Relaxed point defects in InAs2Ga3Sb2 (P21)

Each is one defect in a periodic cell, named by the atoms that it adds and removes. Nearby atoms may have rearranged, and its site needn't be the most stable one. Unless it was free, the lattice is the bulk crystal's, which may come from another functional.

One As vacancy (As11Ga18In6Sb12, charge -3), loosely relaxed in r2SCAN+rVV10:
47
Lattice="-0.0035 -6.9508 7.2687 -8.4429 -6.9508 -0.0254 8.4464 -6.9508 -7.2433" pbc="T T T"
In 0.822 -13.309 -6.708
Ga 1.28 -10.639 -4.83
Sb 1.035 -14.744 -4.157
As 5.304 -7.806 -4.15
Ga 5.113 -10.304 -4.101
Sb 1.046 -7.922 -4.052
Sb -0.955 -11.337 -3.175
Sb 7.401 -11.283 -3.105
Ga 3.273 -6.853 -3.09
As 3.182 -4.359 -3.079
Ga 3.255 -13.734 -3.037
As 3.107 -11.25 -3.019
Ga -1.191 -6.99 -2.959
Ga -1.161 -13.976 -2.829
Ga 2.637 -17.315 -0.819
Ga -5.362 -10.45 -0.778
Ga 3.288 -10.491 -0.676
Sb 3.271 -14.712 -0.603
In -0.922 -10.25 -0.608
Sb -5.344 -7.796 -0.608
Sb 3.302 -7.834 -0.621
As -1.251 -7.618 -0.57
In -1.257 -3.409 -0.559
As -1.087 -14.886 -0.521
In -0.047 -17.573 -0.403
As 1.061 -4.201 0.509
In 0.964 -13.719 0.636
Sb -3.253 -11.328 0.571
Sb 5.526 -11.244 0.617
As 1.25 -11.096 0.636
In 0.974 -6.821 0.578
Ga -3.023 -14.012 0.742
Ga -3.245 -6.966 0.738
Sb -3.668 -4.327 0.676
Ga 5.36 -13.888 0.767
Ga -7.271 -10.456 2.843
Ga 1.21 -10.446 2.998
Ga -3.306 -10.301 3.006
Ga -3.215 -17.322 3.079
As -3.183 -14.804 3.103
As -3.211 -7.812 3.07
Sb 1.023 -7.816 3.209
As -5.293 -11.288 4.1
Sb -1.097 -11.315 4.07
Ga -5.159 -13.778 4.201
Ga -1.255 -6.978 4.356
As -1.206 -7.76 6.69

One As vacancy (As11Ga18In6Sb12, charge +1), relaxed in r2SCAN+rVV10:
47
Lattice="-0.0035 -6.9508 7.2687 -8.4429 -6.9508 -0.0254 8.4464 -6.9508 -7.2433" pbc="T T T"
In 1.001 -13.111 -6.804
Sb 1.043 -14.637 -4.286
As 5.26 -7.816 -4.199
Ga 5.126 -10.276 -4.114
Sb 1.038 -7.84 -4.096
Ga 1.125 -10.463 -3.946
Sb 7.427 -11.278 -3.192
Ga 3.267 -13.881 -3.086
Sb -1.171 -11.39 -3.087
Ga 3.293 -6.827 -3.081
As 3.154 -4.339 -3.059
As 3.197 -11.376 -3.02
Ga -1.234 -7.002 -2.975
Ga -1.177 -14.049 -2.946
Ga -5.348 -10.409 -0.762
Ga 2.955 -17.593 -0.723
Ga 3.163 -10.461 -0.718
Sb 3.268 -7.84 -0.657
Sb -5.254 -7.726 -0.651
Sb 3.233 -14.91 -0.645
As -1.118 -14.817 -0.594
As -1.195 -7.669 -0.613
In -1.016 -3.268 -0.57
In -0.655 -17.496 -0.499
In -0.957 -10.266 -0.489
In 0.985 -13.769 0.534
As 1.149 -4.213 0.544
Sb -3.302 -11.334 0.644
Sb 5.273 -11.339 0.639
As 1.223 -11.168 0.632
In 0.978 -6.823 0.568
Ga -3.078 -14.007 0.69
Ga 5.322 -13.992 0.709
Ga -3.134 -7.009 0.717
Sb -3.319 -4.37 0.713
Ga -7.244 -10.375 2.816
Ga -3.323 -17.265 3.048
As -3.189 -14.781 3.035
Ga 1.196 -10.455 2.984
As -3.158 -7.829 3.049
Ga -3.262 -10.299 3.096
Sb 1.033 -7.834 3.171
Ga -5.168 -13.78 4.135
As -5.32 -11.289 4.128
Sb -1.065 -11.314 4.108
Ga -1.208 -6.965 4.304
As -1.092 -7.57 6.689

One As vacancy (As11Ga18In6Sb12, charge -1, atomic moments summing to 1.1 μB), loosely relaxed in r2SCAN+rVV10:
47
Lattice="-0.0035 -6.9508 7.2687 -8.4429 -6.9508 -0.0254 8.4464 -6.9508 -7.2433" pbc="T T T"
In 0.912 -13.36 -6.7
Ga 1.113 -10.608 -4.591
Sb 1.046 -14.736 -4.162
As 5.286 -7.817 -4.18
Ga 5.125 -10.302 -4.108
Sb 1.042 -7.901 -4.095
Ga 3.276 -13.778 -3.072
Sb -1.071 -11.358 -3.12
As 3.108 -11.294 -3.076
Sb 7.418 -11.266 -3.076
Ga 3.283 -6.855 -3.1
As 3.163 -4.36 -3.083
Ga -1.207 -7 -2.99
Ga -1.182 -14.004 -2.884
Ga -5.347 -10.453 -0.774
Ga 2.679 -17.426 -0.728
Ga 3.233 -10.466 -0.739
Sb 3.249 -14.778 -0.631
Sb -5.279 -7.788 -0.635
Sb 3.293 -7.828 -0.644
As -1.219 -7.635 -0.604
In -1.143 -3.361 -0.561
As -1.088 -14.829 -0.549
In -0.939 -10.249 -0.543
In -0.22 -17.485 -0.345
As 1.104 -4.209 0.539
In 0.979 -13.701 0.595
Sb -3.275 -11.331 0.623
Sb 5.449 -11.267 0.597
As 1.255 -11.099 0.629
In 0.979 -6.825 0.569
Ga -3.043 -14.009 0.721
Ga 5.334 -13.918 0.741
Ga -3.183 -6.975 0.72
Sb -3.521 -4.336 0.681
Ga -7.264 -10.455 2.857
Ga 1.205 -10.435 2.99
Ga -3.269 -17.305 3.054
As -3.194 -14.798 3.069
Ga -3.286 -10.288 3.067
As -3.174 -7.807 3.056
Sb 1.031 -7.811 3.193
As -5.307 -11.281 4.147
Sb -1.076 -11.317 4.081
Ga -5.163 -13.771 4.175
Ga -1.223 -6.958 4.335
As -1.171 -7.685 6.688

One As vacancy (As11Ga18In6Sb12, charge -2, atomic moments summing to 0.6 μB), relaxed in r2SCAN+rVV10:
47
Lattice="-0.0035 -6.9508 7.2687 -8.4429 -6.9508 -0.0254 8.4464 -6.9508 -7.2433" pbc="T T T"
In 0.866 -13.287 -6.569
Ga 1.135 -10.73 -4.654
As 5.294 -7.817 -4.17
Sb 1.034 -14.79 -4.1
Ga 5.126 -10.307 -4.138
Sb 1.048 -7.972 -4.118
Ga 3.278 -13.767 -3.07
Sb -1.055 -11.365 -3.132
As 3.119 -11.288 -3.072
Sb 7.41 -11.289 -3.098
Ga 3.27 -6.873 -3.106
As 3.158 -4.371 -3.084
Ga -1.182 -7.015 -3.004
Ga -1.187 -14.005 -2.838
Ga 2.658 -17.293 -0.795
Ga -5.364 -10.441 -0.778
Ga 3.252 -10.48 -0.726
Sb 3.292 -14.698 -0.627
In -0.939 -10.252 -0.57
Sb -5.338 -7.771 -0.589
Sb 3.282 -7.832 -0.635
As -1.233 -7.631 -0.609
In -1.183 -3.362 -0.561
As -1.11 -14.845 -0.518
In -0.07 -17.476 -0.42
As 1.084 -4.21 0.528
In 0.974 -13.711 0.595
Sb -3.273 -11.324 0.59
Sb 5.51 -11.234 0.582
As 1.251 -11.099 0.622
In 0.965 -6.826 0.574
Sb -3.593 -4.321 0.647
Ga -3.058 -14.003 0.744
Ga -3.203 -6.965 0.714
Ga 5.365 -13.875 0.762
Ga -7.257 -10.489 2.864
Ga -3.267 -17.315 3.041
Ga 1.204 -10.438 2.984
Ga -3.29 -10.299 3.027
As -3.203 -14.802 3.097
As -3.178 -7.811 3.052
Sb 1.035 -7.81 3.203
As -5.281 -11.28 4.135
Sb -1.078 -11.321 4.072
Ga -5.162 -13.767 4.217
Ga -1.231 -6.975 4.355
As -1.155 -7.688 6.715

One Sb vacancy (As12Ga18In6Sb11, charge +3), relaxed in r2SCAN+rVV10:
47
Lattice="-0.0035 -6.9508 7.2687 -8.4429 -6.9508 -0.0254 8.4464 -6.9508 -7.2433" pbc="T T T"
Ga 1.209 -10.484 -4.342
Ga 5.178 -10.341 -4.17
Sb 1.034 -14.79 -4.072
As 5.294 -7.858 -4.136
Sb 1.025 -7.865 -4.007
Ga 3.275 -6.698 -3.497
Sb -1.05 -11.287 -3.218
Sb 7.408 -11.318 -3.188
Ga 3.293 -13.816 -3.101
As 3.169 -11.328 -3.127
As 3.184 -4.301 -3.097
Ga -1.188 -13.886 -2.96
Ga -1.22 -6.89 -2.967
Ga -5.305 -10.491 -0.781
Ga 3.137 -17.435 -0.724
Ga 3.098 -11.018 -0.733
Sb -5.179 -7.862 -0.679
As -1.239 -7.675 -0.661
In -0.929 -17.307 -0.608
Sb 3.264 -14.802 -0.644
As -1.23 -14.694 -0.641
In -0.99 -10.278 -0.63
In -0.982 -3.307 -0.558
As 1.209 -18.116 0.593
In 0.953 -13.81 0.586
Sb -3.264 -11.267 0.647
As 1.122 -11.152 0.606
In -7.459 -6.824 0.562
Sb -3.262 -4.366 0.636
As 1.212 -4.144 0.593
Sb 5.229 -11.316 0.683
Ga -3.156 -6.998 0.738
Ga 5.319 -13.972 0.767
In 0.62 -6.643 0.764
Ga -2.772 -13.785 0.919
Ga -7.21 -10.456 2.949
Ga 1.206 -10.444 2.947
Ga -3.27 -17.234 3.061
As -3.186 -14.764 3.072
Ga -3.288 -10.291 3.102
As -3.169 -7.83 3.056
Sb 1.067 -7.833 3.217
Sb -1.04 -11.247 4.089
Ga -5.145 -13.734 4.186
As -5.264 -11.276 4.192
Ga -1.243 -6.981 4.327
As -1.186 -7.656 6.679

One Sb vacancy (As12Ga18In6Sb11, charge -3), loosely relaxed in r2SCAN+rVV10:
47
Lattice="-0.0035 -6.9508 7.2687 -8.4429 -6.9508 -0.0254 8.4464 -6.9508 -7.2433" pbc="T T T"
Ga 1.236 -10.39 -4.473
In 1.089 -7.775 -4.496
Ga 5.141 -10.264 -4.162
As 5.392 -7.78 -4.18
Sb 1.062 -14.738 -4.047
Ga 3.251 -6.788 -3.387
Sb -1.009 -11.279 -3.218
Sb 7.389 -11.255 -3.154
As 3.141 -11.28 -3.074
As 3.17 -4.288 -3.113
Ga 3.295 -13.767 -2.932
Ga -1.153 -13.92 -2.749
Sb 3.222 -7.819 -0.881
Ga 3.12 -17.293 -0.762
Ga -5.294 -10.45 -0.804
As -1.183 -7.664 -0.795
Ga 2.998 -10.47 -0.703
Sb -5.179 -7.818 -0.717
In -0.996 -17.096 -0.553
In -0.844 -10.303 -0.562
In -1.007 -3.328 -0.629
Sb 2.945 -14.671 -0.403
As -0.922 -14.486 -0.317
In 0.976 -6.789 0.426
As 1.173 -18.178 0.481
In -7.497 -6.856 0.531
Ga -3.131 -13.994 0.557
As 1.18 -11.491 0.581
Sb -3.241 -11.311 0.567
Sb 5.151 -11.3 0.613
Sb -3.297 -4.335 0.62
As 1.182 -4.157 0.557
Ga 5.251 -13.978 0.691
Ga -3.082 -6.977 0.651
Ga 1.218 -10.453 2.794
As -3.278 -14.728 2.945
Ga -7.233 -10.418 2.911
Ga -3.282 -17.224 3.044
Ga -3.263 -10.282 3.012
As -3.209 -7.786 3.029
Sb 1.012 -7.799 3.069
Ga -1.153 -13.954 3.997
Sb -1.046 -11.284 4.023
Ga -5.209 -13.748 4.102
As -5.261 -11.246 4.152
Ga -1.217 -6.948 4.24
As -1.229 -7.661 6.601

One Sb vacancy (As12Ga18In6Sb11, charge +1), loosely relaxed in r2SCAN+rVV10:
47
Lattice="-0.0035 -6.9508 7.2687 -8.4429 -6.9508 -0.0254 8.4464 -6.9508 -7.2433" pbc="T T T"
Ga 1.164 -10.449 -4.304
Sb 1.007 -14.802 -4.102
Ga 5.173 -10.288 -4.12
Sb 1.005 -7.83 -4.045
As 5.157 -7.805 -4.02
Sb -1.076 -11.304 -3.177
Sb 7.406 -11.319 -3.166
Ga 3.275 -13.82 -3.119
As 3.145 -11.321 -3.109
Ga -1.25 -6.953 -2.981
As 3.137 -4.316 -2.989
Ga -1.234 -13.933 -2.935
Ga 3.139 -6.803 -2.829
Ga 3.123 -17.434 -0.717
Sb 3.233 -14.795 -0.653
Ga 3.063 -11.02 -0.699
Ga -5.384 -10.34 -0.715
Sb -5.105 -7.743 -0.667
In -0.989 -17.266 -0.589
As -1.333 -14.657 -0.588
In -1.005 -10.18 -0.616
As -0.969 -7.553 -0.617
In -0.92 -3.374 -0.55
In 1.717 -6.978 0.066
In -7.448 -6.789 0.544
As 1.168 -18.072 0.611
In 0.901 -13.793 0.593
Sb -3.297 -11.217 0.618
As 1.09 -11.152 0.643
As 1.227 -4.337 0.584
Sb 5.198 -11.337 0.734
Ga -2.979 -6.943 0.711
Sb -3.253 -4.312 0.667
Ga 5.281 -13.997 0.817
Ga -3.179 -13.825 0.753
Ga -7.22 -10.494 2.887
Sb 1.087 -7.778 2.929
As -3.256 -14.759 3.017
Ga 1.203 -10.413 3.007
As -3.167 -7.815 3.021
Ga -3.331 -17.246 3.128
Ga -3.301 -10.295 3.095
Ga -5.222 -13.763 4.147
Sb -1.069 -11.275 4.082
As -5.285 -11.277 4.192
Ga -1.187 -7.002 4.245
As -1.163 -7.695 6.65

One Sb vacancy (As12Ga18In6Sb11, charge -1), loosely relaxed in r2SCAN+rVV10:
47
Lattice="-0.0035 -6.9508 7.2687 -8.4429 -6.9508 -0.0254 8.4464 -6.9508 -7.2433" pbc="T T T"
Ga 1.223 -10.5 -4.273
Sb 1.028 -14.816 -4.1
Ga 5.112 -10.304 -4.117
As 5.212 -7.785 -4.094
Sb 1.039 -7.866 -3.991
Sb 7.398 -11.293 -3.164
Ga 3.266 -13.763 -3.074
Sb -1.063 -11.283 -3.147
As 3.144 -11.274 -2.953
Ga 3.224 -6.706 -3.03
As 3.157 -4.25 -3.02
Ga -1.212 -13.917 -2.92
Ga -1.209 -6.976 -2.883
Ga 3.103 -17.442 -0.723
Ga -5.424 -10.395 -0.675
Ga 2.84 -10.135 -0.681
Sb -5.121 -7.78 -0.659
Sb 3.19 -14.805 -0.638
As -1.413 -14.649 -0.576
In -1.082 -17.27 -0.55
In -0.984 -10.216 -0.526
As -0.859 -7.592 -0.516
In -0.894 -3.392 -0.479
In 2.282 -7.441 -0.066
As 1.13 -18.061 0.615
In 0.835 -13.861 0.618
Sb -3.3 -11.212 0.647
Sb 4.994 -11.219 0.632
In -7.461 -6.784 0.551
As 1.228 -4.566 0.564
Ga 5.253 -13.882 0.739
Ga -3.388 -13.829 0.682
As 1.089 -11.288 0.66
Ga -2.954 -6.997 0.713
Sb -3.278 -4.348 0.677
Ga -7.218 -10.53 2.812
Sb 1.117 -7.809 2.869
As -3.183 -14.735 3.007
Ga 1.145 -10.454 2.962
Ga -3.285 -17.221 3.063
Ga -3.308 -10.31 3.119
As -3.186 -7.819 3.052
Ga -5.19 -13.814 4.134
Sb -1.08 -11.29 4.149
As -5.306 -11.31 4.193
Ga -1.158 -6.988 4.202
As -1.171 -7.689 6.629

One Sb vacancy (As12Ga18In6Sb11, charge +2, atomic moments summing to 0.4 μB), loosely relaxed in r2SCAN+rVV10:
47
Lattice="-0.0035 -6.9508 7.2687 -8.4429 -6.9508 -0.0254 8.4464 -6.9508 -7.2433" pbc="T T T"
Ga 1.188 -10.473 -4.328
Sb 1.024 -14.809 -4.088
Ga 5.164 -10.313 -4.144
As 5.255 -7.829 -4.111
Sb 1.003 -7.855 -4.011
Ga 3.235 -6.703 -3.331
Sb -1.058 -11.294 -3.192
Sb 7.396 -11.317 -3.181
Ga 3.286 -13.815 -3.111
As 3.15 -11.322 -3.11
As 3.162 -4.285 -3.028
Ga -1.196 -13.906 -2.939
Ga -1.245 -6.918 -2.949
Ga 3.118 -17.431 -0.724
Ga 3.054 -11.001 -0.704
Ga -5.37 -10.392 -0.721
Sb -5.13 -7.788 -0.658
In -0.979 -17.29 -0.602
Sb 3.239 -14.794 -0.646
As -1.274 -14.677 -0.607
In -1.016 -10.219 -0.621
As -1.104 -7.604 -0.617
In -0.957 -3.351 -0.547
In 1.291 -6.911 0.367
As 1.176 -18.092 0.596
In 0.924 -13.8 0.604
Sb -3.296 -11.242 0.631
As 1.083 -11.15 0.641
In -7.445 -6.804 0.557
As 1.202 -4.259 0.593
Sb 5.195 -11.329 0.709
Ga -3.052 -6.959 0.737
Sb -3.27 -4.332 0.654
Ga 5.318 -13.986 0.756
Ga -2.954 -13.797 0.87
Ga -7.222 -10.492 2.92
Ga 1.197 -10.425 2.994
As -3.173 -7.826 3.044
Ga -3.296 -17.243 3.095
As -3.222 -14.766 3.07
Ga -3.299 -10.297 3.099
Sb 1.073 -7.804 3.082
Sb -1.065 -11.262 4.094
Ga -5.192 -13.754 4.178
As -5.278 -11.283 4.194
Ga -1.21 -6.987 4.272
As -1.153 -7.682 6.648

One Sb vacancy (As12Ga18In6Sb11, charge -2, atomic moments summing to 0.6 μB), loosely relaxed in r2SCAN+rVV10:
47
Lattice="-0.0035 -6.9508 7.2687 -8.4429 -6.9508 -0.0254 8.4464 -6.9508 -7.2433" pbc="T T T"
Ga 1.21 -10.396 -4.49
Ga 5.147 -10.267 -4.174
As 5.367 -7.784 -4.161
Sb 1.052 -14.754 -4.083
Ga 3.235 -6.781 -3.339
Sb -1.021 -11.275 -3.227
Sb 7.388 -11.255 -3.164
As 3.132 -11.262 -3.096
As 3.164 -4.297 -3.102
Ga 3.252 -13.747 -2.95
Ga -1.133 -13.909 -2.762
Sb 3.237 -7.823 -0.86
Ga 3.097 -17.324 -0.759
Ga -5.301 -10.447 -0.806
As -1.166 -7.665 -0.778
Ga 3.011 -10.471 -0.728
Sb -5.179 -7.821 -0.725
In -0.988 -17.128 -0.563
In -0.852 -10.308 -0.577
In -0.992 -3.338 -0.621
Sb 3.007 -14.694 -0.391
As -0.92 -14.517 -0.329
As 1.165 -18.215 0.484
In -7.509 -6.882 0.506
In 0.993 -6.781 0.451
Ga -3.112 -13.963 0.592
As 1.191 -11.488 0.58
Sb -3.248 -11.294 0.572
Sb 5.161 -11.279 0.624
Sb -3.294 -4.321 0.611
As 1.189 -4.158 0.56
Ga 5.293 -13.942 0.734
Ga -3.109 -6.963 0.662
In 1.082 -14.714 2.655
Ga 1.217 -10.451 2.803
As -3.26 -14.734 2.95
Ga -7.237 -10.427 2.904
Ga -3.269 -10.279 3.016
As -3.214 -7.782 3.045
Ga -3.297 -17.229 3.052
Sb 1.022 -7.8 3.075
Ga -1.157 -13.931 4.038
Sb -1.049 -11.279 4.036
Ga -5.199 -13.735 4.112
As -5.266 -11.239 4.148
Ga -1.218 -6.942 4.242
As -1.243 -7.68 6.588

One Ga vacancy (As12Ga17In6Sb12, charge -3), loosely relaxed in r2SCAN+rVV10:
47
Lattice="-0.0035 -6.9508 7.2687 -8.4429 -6.9508 -0.0254 8.4464 -6.9508 -7.2433" pbc="T T T"
In 0.993 -13.606 -6.681
As 5.236 -7.823 -4.165
Sb 1.033 -14.748 -4.075
Ga 5.074 -10.332 -4.092
Sb 1.048 -8.186 -4.074
Sb -0.902 -11.242 -3.336
As 2.991 -11.218 -3.152
Ga 3.302 -13.67 -3.053
Sb 7.376 -11.279 -3.138
Ga 3.163 -6.869 -3.138
As 3.128 -4.357 -3.05
Ga -1.098 -7 -3.035
Ga -1.263 -13.834 -2.93
Ga 3.176 -10.556 -0.788
Ga 3.054 -17.473 -0.735
Sb 3.262 -14.807 -0.661
Ga -5.316 -10.475 -0.746
In -0.947 -10.341 -0.692
Sb 3.286 -7.879 -0.665
Sb -5.193 -7.827 -0.661
As -1.162 -14.641 -0.589
As -1.183 -7.688 -0.64
In -0.98 -3.328 -0.558
In -0.863 -17.289 -0.499
In 0.994 -6.841 0.538
Sb -3.234 -11.324 0.618
As 1.2 -11.175 0.589
As 1.184 -4.211 0.605
Ga -3.112 -13.988 0.725
In 0.99 -13.815 0.707
Sb 5.199 -11.308 0.706
Ga -3.096 -6.991 0.706
Sb -3.276 -4.35 0.655
As 1.274 -17.967 0.834
Ga 5.308 -13.962 0.758
Ga -7.251 -10.427 2.937
Ga 1.201 -10.445 2.935
As -3.19 -7.812 3.048
As -3.163 -14.787 3.072
Ga -3.282 -10.298 3.055
Ga -3.255 -17.306 3.177
Sb 1.037 -7.811 3.176
As -5.273 -11.299 4.145
Sb -1.057 -11.299 4.083
Ga -5.137 -13.787 4.152
Ga -1.229 -6.963 4.312
As -1.163 -7.653 6.679

One Ga vacancy (As12Ga17In6Sb12, charge -2, atomic moments summing to 0.6 μB), relaxed in r2SCAN+rVV10:
47
Lattice="-0.0035 -6.9508 7.2687 -8.4429 -6.9508 -0.0254 8.4464 -6.9508 -7.2433" pbc="T T T"
In 1.005 -13.597 -6.687
As 5.229 -7.811 -4.169
Sb 1.014 -14.747 -4.081
Ga 5.066 -10.305 -4.137
Sb 1.049 -8.18 -4.056
Sb -0.859 -11.262 -3.382
Ga 3.154 -6.847 -3.151
Ga 3.287 -13.727 -3.062
As 3.066 -11.273 -3.085
Sb 7.364 -11.273 -3.143
As 3.142 -4.343 -3.052
Ga -1.092 -6.999 -3.015
Ga -1.264 -13.827 -2.915
Ga 3.024 -17.467 -0.751
Ga 3.144 -10.518 -0.756
Ga -5.308 -10.477 -0.746
In -0.959 -10.351 -0.727
Sb 3.282 -7.865 -0.681
Sb -5.187 -7.833 -0.652
Sb 3.251 -14.809 -0.65
As -1.159 -14.657 -0.586
As -1.186 -7.7 -0.635
In -0.98 -3.315 -0.561
In -0.853 -17.29 -0.508
In 0.984 -6.84 0.543
Sb -3.229 -11.334 0.616
As 1.182 -11.184 0.591
Sb -3.29 -4.344 0.639
As 1.184 -4.21 0.6
Ga -3.108 -13.993 0.727
In 0.987 -13.821 0.729
Sb 5.218 -11.303 0.707
Ga -3.094 -6.988 0.709
Ga 5.312 -13.954 0.757
As 1.276 -17.971 0.852
Ga 1.192 -10.454 2.937
Ga -7.248 -10.428 2.924
Ga -3.282 -10.299 3.044
As -3.185 -7.811 3.049
As -3.157 -14.785 3.074
Ga -3.254 -17.288 3.162
Sb 1.038 -7.818 3.182
As -5.277 -11.299 4.142
Sb -1.069 -11.304 4.092
Ga -5.137 -13.788 4.164
Ga -1.231 -6.959 4.318
As -1.161 -7.64 6.688

One In vacancy (As12Ga18In5Sb12, charge -3), relaxed in r2SCAN+rVV10:
47
Lattice="-0.0035 -6.9508 7.2687 -8.4429 -6.9508 -0.0254 8.4464 -6.9508 -7.2433" pbc="T T T"
Sb 0.996 -14.676 -4.457
Ga 1.231 -10.508 -4.459
Ga 5.161 -10.328 -4.163
As 5.288 -7.825 -4.207
Sb 1.052 -7.853 -4.094
Ga 3.166 -13.849 -3.166
Sb -1.02 -11.344 -3.196
As 3.149 -11.319 -3.076
Sb 7.396 -11.324 -3.136
Ga 3.308 -6.835 -3.093
Ga -1.106 -14.02 -2.997
Ga -1.21 -6.978 -2.967
As 3.174 -4.333 -3.034
Ga 3.031 -17.437 -0.664
Sb 3.291 -14.795 -0.687
Ga 3.164 -10.494 -0.741
Ga -5.313 -10.328 -0.737
As -1.161 -14.667 -0.591
In -0.977 -10.295 -0.586
Sb 3.276 -7.846 -0.639
As -1.202 -7.669 -0.604
In -0.823 -17.312 -0.5
Sb -5.505 -7.7 -0.488
In -0.971 -3.179 -0.521
As 1.227 -18.49 0.593
In 1.012 -13.767 0.555
Sb -3.28 -11.311 0.646
As 1.201 -11.14 0.604
Ga -3.23 -7.037 0.643
In 0.97 -6.792 0.59
Sb -3.261 -4.361 0.617
As 1.192 -4.186 0.615
Ga -3.093 -13.961 0.741
Ga 5.431 -14.021 0.668
Sb 5.219 -11.343 0.656
Ga -7.239 -10.358 2.961
Ga 1.214 -10.435 2.973
As -3.192 -7.805 3.028
Ga -3.272 -17.281 3.078
As -3.211 -14.776 3.09
Ga -3.302 -10.291 3.097
Sb 1.012 -7.799 3.218
Sb -1.052 -11.282 4.133
As -5.287 -11.286 4.211
Ga -5.176 -13.799 4.309
Ga -1.284 -7.028 4.448
As -0.892 -7.519 6.82

One In vacancy (As12Ga18In5Sb12, charge -2, atomic moments summing to 0.5 μB), relaxed in r2SCAN+rVV10:
47
Lattice="-0.0035 -6.9508 7.2687 -8.4429 -6.9508 -0.0254 8.4464 -6.9508 -7.2433" pbc="T T T"
Ga 1.231 -10.498 -4.463
Sb 1.055 -14.741 -4.373
Ga 5.159 -10.321 -4.164
As 5.239 -7.82 -4.241
Sb 1.038 -7.849 -4.103
Ga 3.243 -13.809 -3.167
Sb -1.023 -11.312 -3.201
Ga -1.177 -13.965 -3.067
As 3.151 -11.301 -3.077
Sb 7.395 -11.309 -3.125
Ga 3.283 -6.82 -3.091
Ga -1.215 -6.968 -2.96
As 3.176 -4.322 -3.031
Sb 3.246 -14.816 -0.703
As -1.155 -14.674 -0.657
Ga 3.152 -10.492 -0.738
Ga -5.3 -10.345 -0.732
Sb 3.272 -7.85 -0.651
Ga 3.026 -17.461 -0.647
In -0.98 -10.298 -0.577
As -1.2 -7.677 -0.604
In -0.826 -17.315 -0.488
In -0.978 -3.168 -0.527
Sb -5.473 -7.724 -0.447
In 0.986 -13.759 0.548
As 1.21 -18.514 0.603
Ga 5.394 -14.004 0.635
As 1.196 -11.138 0.609
In 0.972 -6.809 0.584
Sb -3.254 -4.361 0.623
As 1.185 -4.207 0.579
Ga -3.098 -13.963 0.717
Sb -3.276 -11.317 0.653
Sb 5.204 -11.33 0.653
Ga -3.201 -7.028 0.675
Ga -7.231 -10.441 2.921
Ga 1.215 -10.441 2.977
Ga -3.278 -17.267 3.074
As -3.206 -14.766 3.086
Ga -3.289 -10.295 3.102
As -3.143 -7.808 3.056
Sb 1.023 -7.806 3.22
Sb -1.049 -11.276 4.138
As -5.28 -11.288 4.219
Ga -5.192 -13.79 4.306
Ga -1.231 -7.011 4.473
As -0.894 -7.509 6.875

One interstitial As atom (As13Ga18In6Sb12, charge +1), loosely relaxed in r2SCAN+rVV10:
49
Lattice="-0.0035 -6.9508 7.2687 -8.4429 -6.9508 -0.0254 8.4464 -6.9508 -7.2433" pbc="T T T"
Ga 1.068 -10.472 -4.319
Ga 4.843 -10.329 -4.184
As 5.178 -7.852 -4.242
Sb 0.926 -14.988 -4.12
Sb 1.012 -7.831 -4.135
Sb -1.154 -11.369 -3.218
Ga 3.242 -6.779 -3.171
As 3.127 -4.282 -3.151
Ga 3.132 -13.866 -3.143
As 2.919 -11.371 -3.056
Ga -1.287 -14.019 -3.004
Ga -1.2 -6.975 -2.99
Sb 6.654 -11.365 -2.599
Ga -5.16 -10.458 -0.886
Ga 3.176 -10.486 -0.771
Sb 3.472 -7.873 -0.78
Ga 3.212 -17.386 -0.699
Sb 3.338 -14.766 -0.676
Sb -5.045 -7.856 -0.688
As -1.078 -14.534 -0.607
In -0.936 -10.299 -0.632
As -1.081 -7.672 -0.638
In -0.86 -3.428 -0.531
In -0.849 -17.103 -0.31
In 1.198 -6.902 0.421
As 1.399 -4.258 0.436
As 1.301 -18.164 0.615
In 1.093 -13.666 0.562
Sb -3.202 -11.321 0.607
As 1.235 -11.053 0.593
In -7.335 -6.877 0.555
Ga 5.414 -13.971 0.728
Ga -3.031 -13.939 0.715
Sb 5.211 -11.33 0.65
Ga -2.998 -6.994 0.696
Sb -3.202 -4.376 0.666
As -0.354 -5.355 2.697
Ga -7.005 -10.637 2.825
Ga 1.108 -10.413 2.947
Ga -3.336 -17.26 3.032
As -3.154 -14.786 3.02
Ga -3.27 -10.321 3.034
As -3.304 -7.861 2.982
Sb 1.093 -7.651 3.188
Sb -1.081 -11.291 4.103
Ga -5.052 -13.755 4.181
As -5.155 -11.307 4.233
Ga -1.635 -7.017 4.526
As -1.073 -7.776 6.729

One interstitial As atom (As13Ga18In6Sb12, charge +3), loosely relaxed in r2SCAN+rVV10:
49
Lattice="-0.0035 -6.9508 7.2687 -8.4429 -6.9508 -0.0254 8.4464 -6.9508 -7.2433" pbc="T T T"
Ga 1.236 -10.441 -4.271
As 5.313 -7.827 -4.167
Ga 5.139 -10.29 -4.087
Sb 1.039 -14.777 -4.03
Sb 1.047 -7.827 -4.047
Sb -1.029 -11.267 -3.139
Sb 7.383 -11.313 -3.106
Ga 3.312 -6.846 -3.138
As 3.213 -4.383 -3.113
Ga 3.273 -13.777 -3.036
As 3.163 -11.307 -3.023
Ga -1.215 -6.949 -2.973
Ga -1.207 -13.908 -2.902
Ga 2.992 -17.316 -0.845
Ga -5.242 -10.545 -0.85
Ga 3.185 -10.535 -0.699
Sb -5.258 -7.935 -0.7
Sb 3.543 -7.928 -0.747
In -0.929 -3.282 -0.708
Sb 3.321 -14.749 -0.598
As -1.095 -14.59 -0.557
In -0.939 -17.197 -0.48
In -0.966 -10.283 -0.5
As -1.167 -7.518 -0.547
As 1.255 -18.119 0.644
In 1.041 -13.719 0.623
As 1.225 -11.107 0.636
In 1.332 -7.07 0.556
In -7.439 -6.82 0.621
As 1.202 -4.308 0.636
Sb 5.226 -11.359 0.701
Sb -3.289 -11.318 0.702
Sb -3.434 -4.397 0.695
Ga -3.014 -13.951 0.788
Ga 5.38 -13.981 0.804
Ga -3.291 -7.173 0.78
As -1.045 -5.535 1.242
Ga 1.252 -10.456 2.984
Ga -7.233 -10.442 2.968
Ga -3.244 -17.257 3.08
As -3.176 -14.783 3.093
Ga -3.324 -10.294 3.119
As -3.204 -7.84 3.138
Sb 1.046 -7.849 3.231
Sb -1.056 -11.309 4.017
Ga -5.151 -13.795 4.175
As -5.286 -11.322 4.176
Ga -1.22 -6.99 4.343
As -1.152 -7.656 6.706
